Relaxed structures: amorphous Ge21Se50Te29

A learned potential made each cell by melting and quenching, and DFT then relaxed it at 0 K.

A cell of the glass, with its volume free (Ge21Se50Te29), relaxed in r2SCAN+rVV10:
100
Lattice="14.8781 0 0 0 14.8781 0 0 0 14.8781" pbc="T T T"
Te 13.261 11.292 0.13
Se 1.971 0.213 0.191
Ge 2.059 4.673 0.212
Se 11.642 1.525 0.322
Se 5.782 11.347 0.765
Se 1.152 6.754 1.018
Se 7.202 7.542 1.055
Te 9.324 0.887 1.278
Ge 5.375 9.074 1.326
Te 14.642 14.463 1.429
Se 2.157 3.054 1.956
Se 13.309 4.248 2.149
Se 9.717 9.953 2.63
Se 4.645 0.09 2.668
Se 10.251 6.153 2.72
Te 11.529 13.482 2.692
Se 6.147 1.886 2.792
Se 4.886 5.452 2.783
Ge 14.734 6.022 2.887
Ge 8.611 7.871 2.938
Te 0.771 12.629 3.172
Se 4.253 9.176 3.407
Se 13.617 8.038 3.485
Ge 2.982 4.402 3.731
Te 7.385 12.242 3.676
Se 10.285 2.541 3.932
Ge 12.463 3.464 4.228
Ge 5.239 7.226 4.33
Ge 11.724 6.961 4.43
Ge 11.411 0.504 4.538
Te 12.683 11.699 4.465
Ge 5.517 13.784 4.54
Se 1.249 5.643 4.765
Ge 10.37 10.448 4.907
Se 7.468 7.684 4.989
Se 13.537 1.495 5.071
Ge 5.66 2.363 5.094
Se 3.742 12.279 5.134
Se 3.378 2.835 5.474
Te 1.754 13.786 5.575
Se 7.139 4.087 5.679
Se 12.441 5.179 5.854
Se 10.72 8.35 6.057
Te 8.194 11.327 6.155
Se 10.188 14.212 6.179
Se 6.101 0.376 6.327
Se 4.149 6.85 6.397
Se 14.198 10.444 7.005
Ge 5.821 5.358 7.247
Te 4.88 11.844 8
Se 11.613 2.324 8.066
Ge 11.356 14.853 8.125
Se 7.718 6.453 8.192
Se 13.604 14.038 8.328
Te 1.2 2.579 8.445
Te 3.472 14.166 8.577
Se 10.717 11.403 8.665
Ge 13.095 11.742 8.673
Se 13.433 7.219 8.778
Ge 14.798 9.134 8.916
Se 7.953 2.281 8.954
Se 4.921 4.096 9.039
Te 2.476 4.905 9.323
Te 2.393 8.652 9.638
Se 10.757 5.219 9.707
Se 7.624 9.892 9.728
Ge 10.108 2.942 9.816
Te 1.715 12.382 9.866
Te 10.05 13.513 9.962
Te 6.645 7.528 10.197
Se 14.311 2.37 10.292
Se 6.096 11.52 10.356
Te 6.83 0.769 10.64
Se 13.92 10.587 10.624
Te 14.45 5.876 10.74
Te 4.317 1.768 11.432
Se 10.85 1.635 11.649
Se 0.547 13.849 11.613
Se 10.279 8.223 11.797
Ge 10.11 5.856 11.905
Te 1.023 7.908 11.912
Se 7.963 4.854 12.217
Se 4.912 9.384 12.447
Te 0.652 1.865 12.48
Se 4.405 13.436 12.652
Te 11.799 12.383 12.98
Ge 2.108 13.396 13.395
Se 11.715 5.061 13.464
Ge 10.627 2.975 13.623
Se 0.241 4.195 13.648
Ge 4.348 11.315 13.716
Te 9.253 11.901 14.012
Te 8.226 14.475 13.986
Te 4.595 2.34 14.067
Se 4.225 4.898 14.082
Se 2.026 11.159 14.236
Te 10.482 8.567 14.29
Te 8.213 3.42 14.378
Te 3.788 8.094 14.376
Se 12.993 8.771 14.469

A cell of the glass, with its volume free (Ge21Se50Te29), relaxed in r2SCAN+rVV10:
100
Lattice="14.8136 0 0 0 14.8136 0 0 0 14.8136" pbc="T T T"
Se 2.822 10.17 0.009
Te 12.392 4.688 0.095
Se 5.278 0.042 0.294
Te 7.957 4.61 0.741
Se 7.813 9.532 0.684
Te 6.638 11.851 0.665
Te 12.841 13.108 0.681
Se 4.493 3.676 0.931
Ge 0.646 10.541 0.925
Se 0.733 3.54 1.037
Se 13.972 6.997 1.07
Se 0.857 1.211 1.342
Te 11.194 10.974 1.651
Se 0.153 12.617 2.01
Te 12.944 1.258 2.249
Ge 2.65 4.083 2.377
Te 8.7 13.078 2.371
Se 0.202 8.854 2.485
Se 10.251 1.933 2.655
Se 11.646 5.687 2.98
Ge 7.945 6.051 3.018
Te 9.899 7.686 2.989
Se 5.92 7.267 3.07
Te 4.793 12.343 3.198
Te 3.385 9.952 3.328
Te 6.934 0.291 3.371
Se 2.379 6.19 3.478
Te 13.757 3.548 3.763
Ge 10.45 3.823 4.034
Te 12.461 10.522 4.034
Se 2.962 2.669 4.238
Se 8.225 4.391 4.704
Te 10.644 13.796 4.828
Se 3.267 13.559 4.962
Ge 3.036 4.822 5.314
Ge 5.659 7.448 5.447
Se 10.602 11.349 5.635
Ge 8.213 14.539 5.561
Se 12.069 3.304 5.699
Te 3.748 9.178 5.927
Se 11.583 7.807 6.099
Se 7.874 8.14 6.141
Se 5.17 5.254 6.328
Te 14.132 7.996 6.419
Se 5.184 1.394 6.506
Se 1.019 11.556 6.466
Se 0.991 0.67 6.748
Se 6.996 12.805 6.707
Ge 4.837 13.865 6.693
Se 8.916 1.511 7.021
Se 1.393 5.1 6.989
Ge 1.576 13.434 7.842
Te 14.426 10.106 8.121
Ge 6.851 1.531 8.166
Ge 11.021 7.056 8.298
Se 9.721 5.097 8.498
Ge 7.711 8.502 8.473
Se 12.384 1.703 8.741
Se 3.775 13.32 8.737
Ge 14.682 1.079 8.805
Te 2.717 3.783 8.798
Se 6.227 10.262 9.128
Se 2.914 7.861 9.215
Te 11.157 12.834 9.16
Se 13.132 6.612 9.344
Se 9.881 8.946 9.316
Se 6.326 3.46 9.436
Se 6.629 6.724 9.627
Se 0.233 13.719 9.804
Se 6.9 14.726 9.922
Se 0.725 2.953 10.051
Ge 5.063 8.412 10.067
Ge 11.768 0.18 10.466
Ge 6.036 1.79 11.108
Te 9.592 5.286 11.113
Se 1.438 10.829 11.119
Ge 12.115 5.829 11.324
Te 11.927 11.348 11.293
Ge 2.261 8.631 11.361
Se 9.917 1.09 11.642
Se 3.759 1.485 11.71
Se 4.827 12.375 12.216
Se 0.879 6.939 12.298
Te 13.524 0.266 12.421
Se 4.457 8.658 12.372
Se 13.349 4.196 12.496
Se 11.934 7.839 12.688
Se 7.245 2.483 13.019
Te 8.381 9.327 13.024
Ge 2.671 11.7 12.972
Te 9.884 11.731 13.063
Ge 4.009 14.422 13.13
Te 6.668 6.156 13.648
Te 7.442 0.045 13.728
Ge 14.109 8.028 13.744
Se 1.802 13.772 13.709
Te 11.278 1.052 13.908
Se 13.949 10.375 13.919
Te 3.964 5.591 14.141
Te 10.172 6.264 14.227

A cell of the glass, with its volume free (Ge21Se50Te29), relaxed in r2SCAN+rVV10:
100
Lattice="14.9173 0 0 0 14.9173 0 0 0 14.9173" pbc="T T T"
Se 3.879 8.791 0.058
Se 12.832 4.651 0.244
Te 9.8 11.658 0.363
Te 3.929 4.511 0.684
Te 6.643 4.15 0.799
Te 9.835 7.088 0.77
Ge 13.826 6.66 1.064
Se 5.83 11.52 1.239
Se 1.251 6.655 1.307
Se 14.48 0.739 1.476
Se 2.32 12.449 1.842
Ge 3.69 14.379 2.024
Se 9.675 5.012 2.29
Te 6.018 7.507 2.283
Te 8.461 8.831 2.383
Te 6.207 13.759 2.376
Ge 12.042 4.599 2.502
Se 14.421 10.655 2.74
Se 13.261 6.438 3.356
Ge 0.647 0.843 3.554
Se 3.006 1.027 3.666
Ge 1.07 12.107 3.836
Te 4.15 9.644 3.917
Se 12.279 2.728 3.974
Se 11.272 9.098 4.119
Se 5.937 2.524 4.192
Ge 12.726 10.943 4.345
Se 11.33 12.928 4.3
Se 6.237 6.341 4.56
Se 9.156 12.005 4.608
Te 8.324 3.244 4.741
Te 14.688 2.946 4.818
Se 14.721 13.899 4.804
Se 2.282 6.374 4.969
Se 9.327 1.008 5.315
Ge 4.336 7.517 5.408
Te 2.331 10.879 5.772
Ge 10.023 10.152 5.863
Se 5.869 14.23 6.069
Ge 5.39 1.594 6.339
Se 13.64 10.762 6.569
Se 12.749 7.6 6.682
Te 11.152 5.611 6.791
Se 8.316 8.868 6.886
Te 1.864 5.337 7.25
Te 2.975 1.972 7.397
Te 2.255 14.236 7.361
Ge 8.773 1.054 7.63
Se 11.488 10.972 7.576
Se 12.531 14.334 7.648
Te 12.488 1.934 7.829
Te 5.173 11.046 7.837
Se 5.95 5.432 7.924
Te 4.811 7.756 7.98
Ge 4.683 13.586 8.016
Se 6.805 2.361 8.091
Ge 9.457 7.094 8.087
Se 8.835 13.679 8.189
Te 1.465 7.746 8.559
Se 10.226 2.424 8.928
Te 13.687 7.687 9.06
Se 7.743 5.976 9.33
Se 0.828 3.712 9.944
Se 6.732 10.836 9.892
Se 10.484 8.145 10.012
Ge 12.24 13.757 9.955
Se 5.635 14.57 9.954
Se 0.565 12.037 10.176
Te 13.297 3.941 10.479
Te 13.074 11.391 10.64
Te 9.722 13.643 10.601
Se 2.495 0.159 11.139
Ge 5.728 12.553 11.203
Se 13.448 0.388 11.289
Te 3.256 9.669 11.281
Se 4.143 3.245 11.64
Ge 0.468 13.955 11.592
Ge 1.911 2.388 11.65
Te 10.718 6.228 11.728
Se 13.21 6.039 12.082
Se 7.945 2.337 12.291
Se 1.968 6.314 12.392
Se 5.8 6.406 12.368
Se 3.746 11.901 12.364
Te 10.545 2.313 12.737
Ge 5.029 8.596 12.907
Se 7.12 13.46 12.911
Ge 3.913 5.129 13.07
Se 7.241 9.477 13.185
Te 0.081 9.513 13.511
Se 0.563 2.516 13.58
Te 11.247 13.316 13.64
Se 0.407 13.276 13.849
Ge 1.838 7.784 14.252
Ge 7.357 11.575 14.319
Te 7.03 1.697 14.539
Ge 1.166 0.468 14.658
Se 10.827 0.785 14.666
Se 3.537 0.437 14.798
Se 12.963 8.587 14.873

A cell of the glass, with its volume free (Ge21Se50Te29), relaxed in r2SCAN+rVV10:
100
Lattice="14.8882 0 0 0 14.8882 0 0 0 14.8882" pbc="T T T"
Se 8.591 0.619 -0.001
Se 13.977 6.08 0.015
Te 0.799 8.732 0.208
Se 1.514 3.602 0.399
Se 0.441 0.218 0.725
Se 12.37 2.77 0.736
Te 6.63 7.726 0.739
Se 1.933 10.999 0.719
Se 9.236 11.927 0.983
Se 11.771 9.077 1.158
Te 5.69 10.279 1.18
Ge 10.26 14.194 1.446
Te 4.799 14.275 1.649
Ge 7.018 0.777 1.719
Se 6.338 3.096 1.996
Se 13.194 12.385 1.965
Ge 13.756 6.068 2.425
Se 3.712 5.173 2.987
Se 11.5 6.11 3.196
Se 14.391 3.92 3.271
Te 0.255 8.07 3.327
Se 8.077 14.479 3.55
Ge 6.024 13.202 3.625
Te 13.542 14.322 3.644
Se 6.116 10.812 3.674
Se 10.629 2.437 3.853
Te 4.052 7.498 3.906
Te 9.291 10.801 4.225
Ge 12.228 4.132 4.304
Se 11.862 9.929 4.37
Se 2.85 1.864 4.533
Ge 4.078 3.862 4.95
Te 8.135 7.647 4.978
Se 11.475 13.717 5.056
Se 6.199 2.738 5.4
Se 0.097 7.099 5.726
Ge 4.667 0.93 5.781
Ge 10.902 1.04 5.756
Se 5.052 13.489 5.768
Ge 2.465 7.023 5.912
Se 1.066 14.743 6.209
Se 11.889 8.662 6.283
Se 14.47 11.288 6.277
Te 7.035 5.659 6.445
Se 12.545 4.428 6.611
Te 8.571 9.846 6.658
Se 9.509 4.878 6.873
Se 3.31 4.997 6.907
Se 8.869 0.901 7.01
Te 12.938 1.856 7.247
Se 2.667 8.975 7.251
Se 5.018 9.086 7.268
Ge 0.004 13.146 7.623
Ge 12.91 10.276 7.73
Se 4.331 1.152 8.174
Ge 2.17 0.202 8.298
Ge 9.222 2.946 8.251
Se 13.069 14.181 8.671
Se 1.893 12.845 9.118
Te 14.502 5.261 9.298
Se 14.23 9.038 9.26
Te 11.412 11.783 9.266
Se 7.182 3.305 9.464
Ge 5.367 8.375 9.522
Se 7.618 7.564 9.645
Te 11.244 2.289 9.838
Se 1.012 1.537 9.89
Se 10.391 9.421 9.945
Te 7.601 11.877 10.096
Te 2.77 3.41 10.212
Te 12.029 5.677 10.302
Se 3.701 6.98 10.549
Ge 12.363 8.264 10.496
Te 5.074 10.815 10.69
Te 7.698 5.366 10.958
Te 4.161 14.324 11.126
Te 1.097 5.01 11.651
Se 1.873 9.926 11.733
Te 6.386 0.502 12.221
Te 9.643 2.533 12.227
Se 13.826 2.021 12.43
Ge 3.484 8.364 12.526
Te 7.943 13.06 12.526
Se 13.15 8.939 12.658
Se 14.441 12.501 12.83
Se 5.591 9.504 12.904
Se 4.724 3.641 13.011
Te 8.435 7.677 13.406
Ge 1.745 11.718 13.356
Se 3.606 13.176 13.396
Ge 11.732 1.803 13.542
Se 10.369 6.071 13.806
Se 11.539 14.265 13.914
Te 3.257 2 14.199
Ge 12.165 7.54 14.293
Te 10.964 10.88 14.341
Se 2.87 7.312 14.569
Ge 14.513 2.268 14.704
Te 6.816 4.143 14.656
Ge 13.689 13.57 14.82

A cell of the glass, with its volume free (Ge21Se50Te29), relaxed in r2SCAN+rVV10:
100
Lattice="14.8456 0 0 0 14.8456 0 0 0 14.8456" pbc="T T T"
Se 14.582 6.648 0.098
Ge 3.614 1.763 0.313
Se 12.325 10.014 0.479
Se 13.646 3.161 0.576
Ge 14.498 8.949 0.646
Te 10.698 7.105 0.931
Te 6.218 10.668 1.022
Ge 3.491 5.427 1.215
Se 9.903 4.696 1.311
Se 13.998 13.054 1.446
Ge 1.063 14.415 1.713
Ge 0.829 11.366 1.78
Te 5.721 13.249 1.951
Ge 11.96 3.82 2.125
Se 5.543 5.335 2.421
Te 8.209 14.245 2.521
Se 4.421 1.611 2.572
Se 2.484 12.763 2.761
Te 9.621 10.463 2.931
Se 0.529 1.455 3.021
Se 0.064 9.471 2.967
Se 2.029 5.695 3.072
Se 7.189 9.739 3.249
Se 11.454 1.869 3.379
Se 13.198 5.476 3.378
Te 10.884 8.077 3.536
Se 7.783 3.063 3.699
Ge 2.593 1.577 4.115
Se 4.257 8.569 4.142
Ge 4.115 6.177 4.159
Ge 9.832 2.807 4.875
Te 11.582 13.534 5.03
Te 6.99 14.127 5.03
Se 12.922 4.485 5.483
Te 6.293 2.118 5.562
Se 2.258 3.428 5.593
Te 7.501 6.225 5.59
Te 14.153 12.767 5.656
Se 2.848 14.698 5.726
Se 10.624 4.856 5.854
Te 9.672 11.733 6.011
Se 0.999 7.149 6.187
Se 2.093 10.859 6.244
Te 5.111 4.969 6.299
Ge 3.951 9.354 6.364
Te 12.786 9.887 6.492
Se 5.815 10.847 6.502
Se 9.495 1.26 6.664
Ge 0.421 9.324 6.99
Ge 2.656 1.714 7.241
Te 11.982 1.084 7.253
Te 12 7.506 7.73
Te 7.649 7.835 7.786
Se 4.18 7.925 8.229
Se 4.644 1.725 8.441
Ge 1.907 7.165 8.407
Se 9.262 12.669 8.406
Te 7.055 13.994 8.378
Te 14.023 12.776 8.521
Se 0.712 1.625 8.599
Ge 5.723 11.703 8.74
Se 12.061 3.121 8.863
Se 7.232 4.046 9.042
Te 1.541 14.057 9.017
Se 0.677 8.965 9.327
Se 8.549 6.018 9.424
Te 1.523 4.891 9.604
Se 3.498 11.587 9.619
Te 10.421 8.58 9.691
Se 7.084 10.327 10.137
Se 10.555 14.841 10.688
Ge 11.889 1.951 10.876
Te 14.125 5.775 10.892
Ge 6.037 4.008 11.135
Se 4.737 6.003 11.321
Te 4.801 1.689 11.469
Se 13.723 10.563 11.6
Te 3.387 13.079 11.715
Se 3.543 9.021 11.867
Ge 5.618 9.909 12.012
Te 14.018 13.113 12.043
Se 13.95 1.371 12.059
Te 11.225 7.704 12.223
Se 11.074 3.44 12.535
Ge 11.492 13.652 12.53
Se 7.852 4.19 12.641
Se 10.159 11.696 12.73
Te 1.129 6.729 12.812
Ge 11.925 10.078 12.986
Te 5.676 12.329 13.148
Se 7.108 8.528 13.263
Ge 5.497 6.772 13.422
Ge 12.423 1.983 13.818
Se 5.592 1.3 13.943
Se 1.952 0.167 14.439
Se 2.653 3.824 14.521
Se 6.728 5.038 14.527
Se 1.339 10.329 14.538
Se 11.283 0.046 14.592
Se 3.61 7.432 14.767

A cell of the glass, with its volume free (Ge21Se50Te29), relaxed in r2SCAN+rVV10:
100
Lattice="14.7876 0 0 0 14.7876 0 0 0 14.7876" pbc="T T T"
Ge 9.275 8.027 0.539
Ge 10.125 2.149 0.606
Se 10.017 14.532 0.625
Te 0.578 6.415 0.68
Se 1.134 2.128 0.783
Te 4.793 7.748 0.896
Se 2.212 13.115 1.037
Se 12.135 3.329 1.088
Te 4.624 4.44 1.061
Se 4.958 1.846 1.307
Se 12.218 11.467 1.832
Te 2.182 8.237 1.949
Te 6.351 13.398 1.902
Se 8.406 2.654 2.156
Ge 8.221 5.025 2.152
Ge 2.858 1.528 2.338
Ge 11.104 13.503 2.502
Te 13.736 8.031 2.785
Te 6.208 10.799 2.804
Se 9.371 8.36 2.861
Se 2.329 14.148 3.14
Te 5.895 5.409 3.306
Te 10.181 6.035 3.501
Se 12.644 0.168 3.557
Se 14.278 4.212 3.822
Se 3.899 10.907 3.79
Te 9.539 12.112 4.029
Se 3.105 2.847 4.294
Te 2.734 6.846 4.43
Te 5.918 14.432 4.362
Ge 0.152 6.402 4.491
Se 12.24 9.25 4.733
Te 13.597 13.093 5.132
Te 0.838 2.805 5.435
Te 8.531 14.121 5.521
Se 7.559 7.574 5.687
Ge 4.931 12.043 5.744
Te 11.242 2.335 6.26
Se 2.868 13.366 6.287
Ge 13.592 8.981 6.583
Se 7.641 3.952 6.739
Se 14.308 6.707 6.756
Se 3.981 5.591 6.927
Se 0.584 10.583 6.879
Se 10.909 6.392 7.127
Se 14.231 14.577 7.054
Ge 8.532 6.083 7.275
Se 4.518 9.35 7.607
Ge 6.77 8.603 7.691
Se 10.801 12.822 7.716
Se 13.108 3.137 7.815
Se 8.211 10.512 7.759
Ge 9.35 2.81 7.938
Te 3.388 3.161 8.377
Te 3.107 7.368 8.486
Ge 3.405 13.735 8.516
Se 8.057 0.92 8.566
Se 12.354 9.429 8.551
Ge 11.875 4.959 8.794
Ge 12.707 13.824 8.751
Se 5.752 13.532 8.935
Ge 14.363 10.56 9.061
Se 7.428 6.915 9.234
Se 2.291 0.936 9.273
Te 0.82 4.691 9.374
Ge 9.724 14.166 9.366
Se 9.974 4.023 9.89
Se 2.753 12.01 10.044
Ge 8.259 10.698 10.108
Se 11.576 0.562 10.227
Se 13.347 5.961 10.342
Se 14.035 12.562 10.258
Se 0.896 9.199 10.52
Ge 5.02 12.156 10.716
Te 6.38 2.475 10.949
Te 4.517 5.831 10.894
Se 9.784 9.081 10.948
Se 8.503 12.899 10.983
Se 6.174 10.108 11.115
Te 1.456 3.605 11.865
Te 3.757 0.532 12.281
Te 13.837 2.461 12.358
Te 14.001 8.95 12.377
Se 1.414 14.35 12.44
Se 5.372 4.057 12.687
Te 2.464 6.641 12.696
Se 11.32 12.032 12.811
Te 7.696 0.965 12.851
Se 5.143 13.262 12.862
Se 9.72 2.579 13.09
Ge 10.225 9.965 13.095
Te 3.627 9.013 13.484
Te 12.479 4.503 13.616
Se 0.099 10.621 14.101
Se 11.39 8.204 14.196
Se 8.255 9.997 14.469
Ge 13.004 12.061 14.474
Se 13.314 14.422 14.486
Se 8.231 5.975 14.731
Ge 0.869 14.717 14.706
